Relaxed structures: Fm-3m CaF2(111) on I-42d SiO2(101)

7 cells of CaF2(111) on 4 of SiO2(101), with [12-3] along [010]; the film is strained by −0.1% and −3.8% in the plane and +2.1% along its normal. The learned potential PET-MAD placed the film on the substrate, for up to three pairs of terminations. DFT then relaxed up to 6 Å on each side of the interface, with the rest of the substrate held and the rest of the film rigid, and the same atoms of each slab alone.

The interface (42 Ca, 84 F, 80 O and 40 Si atoms), relaxed in r2SCAN+rVV10:
246
Lattice="-9.7713 0 0 -4.8856 -8.7825 0 0 0 53.76" pbc="T T F"
O -11.681 -6.268 7.408
O -6.796 -6.268 7.408
Si -12.254 -6.561 8.8
Si -7.369 -6.561 8.8
O -13.494 -7.641 8.977
O -8.608 -7.641 8.977
O -11.11 -3.245 9.009
O -6.225 -3.245 9.009
Si -10.04 -2.191 9.462
Si -5.154 -2.191 9.462
O -5.521 -0.689 9.497
O -0.635 -0.689 9.497
O -8.03 -5.207 9.585
O -3.144 -5.207 9.585
O -8.594 -2.635 9.834
O -3.708 -2.635 9.834
O -11.121 -7.025 9.946
O -6.236 -7.025 9.946
Si -9.822 -7.939 9.956
Si -4.936 -7.939 9.956
Si -7.444 -3.815 9.975
Si -2.558 -3.815 9.975
O -14.155 -8.125 11.467
O -9.269 -8.125 11.467
O -11.702 -3.647 11.454
O -6.816 -3.647 11.454
Si -9.771 -8.154 13.001
Si -4.886 -8.154 13.001
Si -7.329 -3.762 13.001
Si -2.443 -3.762 13.001
O -8.55 -4.814 13.071
O -3.664 -4.814 13.071
O -6.107 -0.422 13.071
O -1.221 -0.422 13.071
O -10.299 -6.716 13.509
O -5.413 -6.716 13.509
O -7.856 -2.325 13.509
O -2.97 -2.325 13.509
O -13.435 -8.618 13.947
O -8.55 -8.618 13.947
O -10.993 -4.227 13.947
O -6.107 -4.227 13.947
Si -9.771 -5.279 14.016
Si -4.886 -5.279 14.016
Si -7.329 -0.887 14.016
Si -2.443 -0.887 14.016
O -9.244 -5.357 15.539
O -4.359 -5.357 15.539
O -6.801 -0.966 15.539
O -1.916 -0.966 15.539
O -10.993 -6.487 17.131
O -6.107 -6.487 17.131
Si -9.771 -5.436 17.061
Si -4.886 -5.436 17.061
O -8.55 -2.096 17.131
O -3.664 -2.096 17.131
Si -7.328 -1.044 17.061
Si -2.443 -1.044 17.061
O -12.741 -8.389 17.569
O -7.856 -8.389 17.569
O -10.299 -3.998 17.569
O -5.413 -3.998 17.569
O -8.55 -5.901 18.007
O -3.664 -5.901 18.007
O -6.107 -1.509 18.007
O -1.221 -1.509 18.007
Si -12.214 -6.952 18.076
Si -7.329 -6.952 18.076
Si -9.771 -2.561 18.076
Si -4.886 -2.561 18.076
O -11.687 -7.03 19.598
O -6.801 -7.03 19.598
O -9.244 -2.639 19.598
O -4.359 -2.639 19.598
Si -12.214 -7.109 21.121
Si -7.329 -7.109 21.121
Si -9.771 -2.718 21.121
Si -4.886 -2.718 21.121
O -13.435 -8.16 21.19
O -8.55 -8.16 21.19
O -10.993 -3.769 21.19
O -6.107 -3.769 21.19
O -12.741 -5.672 21.628
O -7.856 -5.672 21.628
O -10.298 -1.28 21.628
O -5.413 -1.28 21.628
Si -9.777 -8.627 22.124
Si -4.886 -8.613 22.131
O -10.991 -7.571 22.063
O -6.115 -7.574 22.064
Si -7.334 -4.234 22.134
O -8.546 -3.172 22.062
O -3.661 -3.188 22.075
Si -2.433 -4.242 22.158
O -9.306 -8.775 23.66
O -14.097 -8.542 23.651
O -11.646 -4.346 23.677
O -6.854 -4.329 23.666
O -1.511 -0.531 24.935
Si -9.97 -8.754 25.127
Si -5.005 -8.492 25.116
Si -7.447 -4.372 25.169
Si -12.133 -4.315 25.225
O -6.353 -0.977 25.215
O -8.601 -5.48 25.299
O -3.725 -5.146 25.341
O -10.463 -7.29 25.523
O -8.093 -2.92 25.539
O -2.691 -2.781 25.616
O -5.353 -7.069 25.749
Si -2.514 -1.249 25.956
Si -7.619 -1.488 26.052
O -8.852 -0.468 26.116
O -3.934 -0.516 26.142
O -10.99 -4.856 26.25
O -6.213 -4.624 26.164
Si -9.791 -6.009 26.292
Si -4.913 -5.609 26.358
F -1.783 -1.062 27.365
F -7.154 -1.608 27.597
O -9.337 -6.363 27.756
O -4.549 -5.567 27.884
F -11.853 -6.915 28.5
F -9.076 -3.826 28.504
F -2.897 -3.128 28.56
Ca -11.14 -4.749 28.937
F -0.24 -0.293 29.369
Ca -10.257 -8.109 29.507
Ca -4.036 -7.128 29.517
Ca -7.895 -5.663 29.465
Ca -4.802 -3.848 29.542
Ca -2.288 -1.2 29.612
F -7.987 -7.915 29.703
Ca -8.573 -2.018 29.656
F -4.562 -1.47 29.908
F -6.991 -3.569 30.146
F -5.793 -5.919 30.204
F -7.448 -0.124 30.228
F -9.952 -6.031 30.404
F -3.155 -5.151 30.381
F -10.623 -2.78 30.379
F -10.368 -8.346 31.85
F -4.176 -7.241 31.849
F -4.816 -3.401 31.831
F -2.142 -0.827 31.831
F -7.738 -5.833 31.874
F -8.412 -2.095 31.902
F -11.159 -4.598 32.288
Ca -6.3 -7.499 32.682
Ca -9.784 -6.254 32.748
Ca -3.467 -5.082 32.711
Ca -6.955 -3.793 32.658
Ca -4.212 -1.266 32.725
Ca -7.654 -0.037 32.684
Ca -10.5 -2.55 32.755
F -8.365 -7.974 33.534
F -11.899 -6.801 33.536
F -5.599 -5.472 33.503
F -2.866 -2.888 33.549
F -6.287 -1.713 33.486
F -9.812 -0.426 33.506
F -8.994 -4.166 33.56
F -12.534 -8.781 35.078
F -6.252 -7.527 35.078
F -9.742 -6.272 35.078
F -3.461 -5.017 35.078
F -6.95 -3.763 35.078
F -10.44 -2.508 35.078
F -4.159 -1.253 35.078
Ca -8.36 -7.953 35.895
Ca -11.85 -6.699 35.895
Ca -5.569 -5.444 35.895
Ca -9.058 -4.189 35.895
Ca -2.777 -2.935 35.895
Ca -6.266 -1.68 35.895
Ca -9.756 -0.426 35.895
F -10.468 -8.379 36.712
F -4.187 -7.125 36.712
F -7.676 -5.87 36.712
F -11.166 -4.615 36.712
F -4.885 -3.361 36.712
F -8.374 -2.106 36.712
F -2.093 -0.851 36.712
F -8.346 -7.945 38.278
F -11.836 -6.69 38.278
F -5.554 -5.436 38.278
F -9.044 -4.181 38.278
F -2.763 -2.926 38.278
F -6.252 -1.672 38.278
F -9.742 -0.417 38.278
Ca -10.454 -8.372 39.095
Ca -4.173 -7.117 39.095
Ca -7.662 -5.862 39.095
Ca -11.152 -4.608 39.095
Ca -4.871 -3.353 39.095
Ca -8.36 -2.098 39.095
Ca -2.079 -0.844 39.095
F -6.28 -7.543 39.912
F -9.77 -6.288 39.912
F -3.489 -5.033 39.912
F -6.978 -3.779 39.912
F -10.468 -2.524 39.912
F -4.187 -1.27 39.912
F -7.676 -0.015 39.912
F -10.423 -8.354 41.475
F -4.142 -7.099 41.475
F -7.631 -5.845 41.475
F -11.121 -4.59 41.475
F -4.84 -3.335 41.475
F -8.329 -2.081 41.475
F -2.048 -0.826 41.475
Ca -12.529 -8.779 42.3
Ca -6.248 -7.525 42.3
Ca -9.738 -6.27 42.3
Ca -3.456 -5.015 42.3
Ca -6.946 -3.761 42.3
Ca -10.435 -2.506 42.3
Ca -4.154 -1.251 42.3
F -8.351 -7.948 43.116
F -11.84 -6.693 43.116
F -5.559 -5.439 43.116
F -9.048 -4.184 43.116
F -2.767 -2.929 43.116
F -6.257 -1.675 43.116
F -9.746 -0.42 43.116
F -12.495 -8.76 44.657
F -6.213 -7.506 44.657
F -9.703 -6.251 44.657
F -3.421 -4.996 44.657
F -6.911 -3.742 44.657
F -10.401 -2.487 44.657
F -4.119 -1.232 44.657
Ca -8.319 -7.929 45.482
Ca -11.809 -6.675 45.482
Ca -5.527 -5.42 45.482
Ca -9.017 -4.166 45.482
Ca -2.736 -2.911 45.482
Ca -6.225 -1.656 45.482
Ca -9.715 -0.402 45.482
F -10.414 -8.35 46.331
F -4.133 -7.095 46.331
F -7.622 -5.84 46.331
F -11.112 -4.586 46.331
F -4.83 -3.331 46.331
F -8.32 -2.076 46.331
F -2.039 -0.822 46.331

The strained slab of Fm-3m CaF2(111) alone (42 Ca and 84 F atoms), relaxed in r2SCAN+rVV10:
126
Lattice="-9.7713 0 0 -4.8856 -8.7825 0 0 0 30.72" pbc="T T F"
F -4.616 -7.766 6.548
F -8.106 -6.512 6.548
F -11.596 -5.257 6.549
F -5.315 -4.003 6.549
F -8.804 -2.748 6.549
F -2.523 -1.493 6.548
F -6.012 -0.239 6.548
Ca -6.713 -8.184 7.384
Ca -10.203 -6.929 7.384
Ca -3.921 -5.675 7.385
Ca -7.411 -4.421 7.384
Ca -10.901 -3.166 7.385
Ca -4.619 -1.911 7.385
Ca -8.109 -0.657 7.385
F -8.818 -8.609 8.206
F -12.308 -7.355 8.206
F -6.027 -6.101 8.206
F -9.516 -4.846 8.206
F -3.235 -3.591 8.206
F -6.724 -2.337 8.206
F -10.214 -1.082 8.206
F -6.685 -8.166 9.747
F -10.174 -6.912 9.747
F -3.893 -5.657 9.746
F -7.383 -4.402 9.747
F -10.872 -3.148 9.746
F -4.591 -1.893 9.747
F -8.081 -0.639 9.747
Ca -8.789 -8.59 10.567
Ca -12.279 -7.335 10.567
Ca -5.997 -6.081 10.567
Ca -9.487 -4.826 10.567
Ca -3.205 -3.571 10.567
Ca -6.695 -2.317 10.567
Ca -10.185 -1.062 10.567
F -4.612 -7.759 11.383
F -8.101 -6.505 11.383
F -11.591 -5.25 11.383
F -5.309 -3.995 11.383
F -8.799 -2.741 11.383
F -2.518 -1.486 11.383
F -6.008 -0.231 11.383
F -8.758 -8.569 12.943
F -12.248 -7.315 12.943
F -5.967 -6.06 12.943
F -9.456 -4.805 12.943
F -3.175 -3.551 12.943
F -6.665 -2.296 12.943
F -10.154 -1.042 12.943
Ca -4.585 -7.742 13.76
Ca -8.075 -6.487 13.76
Ca -11.564 -5.232 13.76
Ca -5.283 -3.978 13.76
Ca -8.773 -2.723 13.76
Ca -2.491 -1.468 13.76
Ca -5.981 -0.214 13.76
F -6.693 -8.167 14.577
F -10.182 -6.913 14.577
F -3.901 -5.658 14.577
F -7.391 -4.403 14.577
F -10.88 -3.149 14.577
F -4.599 -1.894 14.577
F -8.089 -0.639 14.577
F -4.571 -7.733 16.143
F -8.06 -6.478 16.143
F -11.55 -5.224 16.143
F -5.269 -3.969 16.143
F -8.758 -2.714 16.143
F -2.477 -1.46 16.143
F -5.967 -0.205 16.143
Ca -6.679 -8.16 16.96
Ca -10.168 -6.905 16.96
Ca -3.887 -5.651 16.96
Ca -7.377 -4.396 16.96
Ca -10.866 -3.141 16.96
Ca -4.585 -1.887 16.96
Ca -8.075 -0.632 16.96
F -8.787 -8.585 17.777
F -12.276 -7.331 17.777
F -5.995 -6.076 17.777
F -9.485 -4.822 17.777
F -3.203 -3.567 17.777
F -6.693 -2.312 17.777
F -10.182 -1.058 17.777
F -6.648 -8.142 19.34
F -10.138 -6.887 19.34
F -3.856 -5.633 19.34
F -7.346 -4.378 19.34
F -10.836 -3.123 19.34
F -4.554 -1.869 19.34
F -8.044 -0.614 19.34
Ca -8.754 -8.567 20.165
Ca -12.244 -7.313 20.165
Ca -5.962 -6.058 20.165
Ca -9.452 -4.803 20.165
Ca -3.17 -3.549 20.165
Ca -6.66 -2.294 20.165
Ca -10.15 -1.04 20.165
F -4.575 -7.736 20.981
F -8.065 -6.482 20.981
F -11.555 -5.227 20.981
F -5.273 -3.972 20.981
F -8.763 -2.718 20.981
F -2.481 -1.463 20.981
F -5.971 -0.208 20.981
F -8.719 -8.548 22.521
F -12.209 -7.294 22.521
F -5.928 -6.039 22.521
F -9.417 -4.785 22.521
F -3.136 -3.53 22.521
F -6.625 -2.275 22.521
F -10.115 -1.021 22.521
Ca -4.544 -7.718 23.346
Ca -8.033 -6.463 23.346
Ca -11.523 -5.208 23.346
Ca -5.242 -3.954 23.346
Ca -8.731 -2.699 23.346
Ca -2.45 -1.444 23.346
Ca -5.94 -0.19 23.346
F -6.639 -8.138 24.196
F -10.128 -6.883 24.196
F -3.847 -5.628 24.196
F -7.337 -4.374 24.196
F -10.826 -3.119 24.196
F -4.545 -1.865 24.196
F -8.035 -0.61 24.196

The interface (42 Ca, 84 F, 80 O and 40 Si atoms), relaxed in r2SCAN+rVV10:
246
Lattice="-9.7713 0 0 -4.8856 -8.7825 0 0 0 53.76" pbc="T T F"
O -11.186 -6.911 6.955
O -6.301 -6.911 6.955
Si -11.742 -7.487 8.246
Si -6.856 -7.487 8.246
O -13.116 -8.43 8.261
O -8.23 -8.43 8.261
O -10.787 -8.548 9.131
O -5.901 -8.548 9.131
Si -9.269 -0.113 9.328
Si -4.383 -0.113 9.328
O -12.073 -6.428 9.51
O -7.187 -6.428 9.51
O -9.212 -1.652 9.844
O -4.326 -1.652 9.844
O -13.737 -7.892 10.936
O -8.851 -7.892 10.936
Si -12.432 -6.692 11.014
Si -7.546 -6.692 11.014
O -11.154 -3.329 11.022
O -6.268 -3.329 11.022
Si -9.93 -2.277 11.174
Si -5.044 -2.277 11.174
O -7.988 -5.331 11.742
O -3.102 -5.331 11.742
O -11.267 -7.281 11.966
O -6.381 -7.281 11.966
O -8.728 -2.899 12.032
O -3.843 -2.899 12.032
O -5.634 -0.976 11.956
O -0.749 -0.976 11.956
Si -10.017 -8.254 12.146
Si -5.131 -8.254 12.146
Si -7.426 -3.828 12.06
Si -2.541 -3.828 12.06
O -14.13 -8.075 13.541
O -9.244 -8.075 13.541
O -11.687 -3.684 13.541
O -6.801 -3.684 13.541
Si -9.771 -8.154 15.063
Si -4.886 -8.154 15.063
O -8.55 -4.814 15.133
O -3.664 -4.814 15.133
Si -7.329 -3.762 15.063
Si -2.443 -3.762 15.063
O -6.107 -0.422 15.133
O -1.221 -0.422 15.133
O -10.299 -6.716 15.571
O -5.413 -6.716 15.571
O -7.856 -2.325 15.571
O -2.97 -2.325 15.571
O -13.435 -8.618 16.009
O -8.55 -8.618 16.009
O -10.993 -4.227 16.009
O -6.107 -4.227 16.009
Si -9.771 -5.279 16.078
Si -4.886 -5.279 16.078
Si -7.329 -0.887 16.078
Si -2.443 -0.887 16.078
O -9.244 -5.357 17.601
O -4.359 -5.357 17.601
O -6.801 -0.966 17.601
O -1.916 -0.966 17.601
Si -9.771 -5.436 19.123
Si -4.886 -5.436 19.123
Si -7.328 -1.044 19.123
Si -2.443 -1.044 19.123
O -10.993 -6.487 19.192
O -6.107 -6.487 19.192
O -8.55 -2.096 19.192
O -3.664 -2.096 19.192
O -12.741 -8.389 19.63
O -7.856 -8.389 19.63
O -10.299 -3.998 19.63
O -5.413 -3.998 19.63
Si -12.214 -6.952 20.138
Si -7.329 -6.952 20.138
O -8.55 -5.901 20.069
O -3.664 -5.901 20.069
Si -9.771 -2.561 20.138
Si -4.886 -2.561 20.138
O -6.107 -1.509 20.069
O -1.221 -1.509 20.069
O -11.687 -7.03 21.66
O -6.801 -7.03 21.66
O -9.244 -2.639 21.66
O -4.359 -2.639 21.66
Si -12.237 -7.047 23.177
Si -7.386 -7.023 23.162
O -6.045 -3.714 23.204
Si -4.827 -2.667 23.199
Si -9.722 -2.608 23.211
O -13.472 -8.059 23.374
O -8.578 -8.086 23.37
O -7.911 -5.522 23.439
O -10.926 -3.67 23.36
O -12.73 -5.57 23.592
O -10.261 -1.179 23.749
O -5.383 -1.239 23.701
O -11.027 -7.498 24.136
O -6.158 -7.426 24.13
Si -7.306 -4.171 24.076
O -8.455 -3.042 24.116
Si -2.402 -4.197 24.221
O -3.608 -3.122 24.171
Si -9.83 -8.58 24.272
Si -4.955 -8.497 24.298
O -6.743 -4.447 25.571
O -11.647 -4.494 25.742
O -9.545 -8.696 25.859
O -14.403 -8.512 25.887
O -8.419 -6.406 25.988
Si -7.18 -5.596 26.598
O -13.259 -6.327 26.689
Si -9.282 -7.471 26.902
Si -11.862 -5.604 26.884
Si -4.636 -7.422 27.106
O -6.004 -6.533 27.092
O -10.688 -6.634 27.212
F -7.761 -4.821 27.872
O -8.58 -7.774 28.262
F -12.005 -4.766 28.279
O -4.468 -7.958 28.581
F -2.567 -1.539 29.062
F -6.061 -0.355 29.121
F -5.369 -4.056 29.235
F -8.828 -2.639 29.226
Ca -6.85 -8.166 29.854
Ca -4.645 -1.955 29.931
Ca -10.05 -7.146 29.998
Ca -3.898 -5.609 30.019
Ca -10.906 -2.916 29.994
Ca -8.111 -0.603 29.954
Ca -7.507 -4.307 30.074
F -10.017 -4.871 30.416
F -8.06 -6.386 30.528
F -12.264 -7.236 30.627
F -3.163 -3.616 30.741
F -5.691 -6.387 30.786
F -6.739 -2.306 30.846
F -10.246 -0.91 30.779
F -3.949 -0.051 30.885
F -10.195 -6.943 32.346
F -7.427 -4.398 32.327
F -10.825 -3.108 32.313
F -8.076 -0.575 32.31
F -6.72 -8.198 32.419
F -3.838 -5.623 32.361
F -4.597 -1.987 32.37
Ca -6.016 -6.125 33.107
Ca -9.506 -4.862 33.141
Ca -8.786 -8.616 33.172
Ca -12.275 -7.322 33.164
Ca -3.193 -3.571 33.176
Ca -6.695 -2.312 33.178
Ca -10.182 -1.026 33.165
F -4.597 -7.744 33.976
F -8.119 -6.495 33.979
F -11.571 -5.243 33.981
F -5.328 -4.029 33.965
F -8.802 -2.742 33.961
F -2.509 -1.514 33.99
F -6.019 -0.239 33.978
F -8.76 -8.577 35.528
F -12.25 -7.323 35.528
F -5.968 -6.068 35.528
F -9.458 -4.813 35.528
F -3.177 -3.559 35.528
F -6.666 -2.304 35.528
F -10.156 -1.05 35.528
Ca -4.587 -7.75 36.346
Ca -8.076 -6.495 36.346
Ca -11.566 -5.24 36.346
Ca -5.285 -3.986 36.346
Ca -8.774 -2.731 36.346
Ca -2.493 -1.476 36.346
Ca -5.982 -0.222 36.346
F -6.694 -8.175 37.163
F -10.184 -6.921 37.163
F -3.903 -5.666 37.163
F -7.392 -4.411 37.163
F -10.882 -3.157 37.163
F -4.601 -1.902 37.163
F -8.09 -0.647 37.163
F -4.572 -7.741 38.728
F -8.062 -6.486 38.728
F -11.552 -5.232 38.728
F -5.27 -3.977 38.728
F -8.76 -2.722 38.728
F -2.479 -1.468 38.728
F -5.968 -0.213 38.728
Ca -6.681 -8.168 39.545
Ca -10.17 -6.913 39.545
Ca -3.889 -5.659 39.545
Ca -7.378 -4.404 39.545
Ca -10.868 -3.149 39.545
Ca -4.587 -1.895 39.545
Ca -8.076 -0.64 39.545
F -8.788 -8.594 40.362
F -12.278 -7.339 40.362
F -5.997 -6.084 40.362
F -9.486 -4.83 40.362
F -3.205 -3.575 40.362
F -6.694 -2.32 40.362
F -10.184 -1.066 40.362
F -6.65 -8.15 41.926
F -10.139 -6.895 41.926
F -3.858 -5.641 41.926
F -7.348 -4.386 41.926
F -10.837 -3.131 41.926
F -4.556 -1.877 41.926
F -8.046 -0.622 41.926
Ca -8.756 -8.575 42.75
Ca -12.245 -7.321 42.75
Ca -5.964 -6.066 42.75
Ca -9.454 -4.811 42.75
Ca -3.172 -3.557 42.75
Ca -6.662 -2.302 42.75
Ca -10.152 -1.048 42.75
F -4.577 -7.744 43.566
F -8.066 -6.49 43.566
F -11.556 -5.235 43.566
F -5.275 -3.98 43.566
F -8.764 -2.726 43.566
F -2.483 -1.471 43.566
F -5.973 -0.216 43.566
F -8.721 -8.556 45.107
F -12.211 -7.302 45.107
F -5.929 -6.047 45.107
F -9.419 -4.793 45.107
F -3.137 -3.538 45.107
F -6.627 -2.283 45.107
F -10.117 -1.029 45.107
Ca -4.545 -7.726 45.932
Ca -8.035 -6.471 45.932
Ca -11.525 -5.216 45.932
Ca -5.243 -3.962 45.932
Ca -8.733 -2.707 45.932
Ca -2.452 -1.452 45.932
Ca -5.941 -0.198 45.932
F -6.64 -8.146 46.781
F -10.13 -6.891 46.781
F -3.849 -5.636 46.781
F -7.338 -4.382 46.781
F -10.828 -3.127 46.781
F -4.547 -1.873 46.781
F -8.036 -0.618 46.781
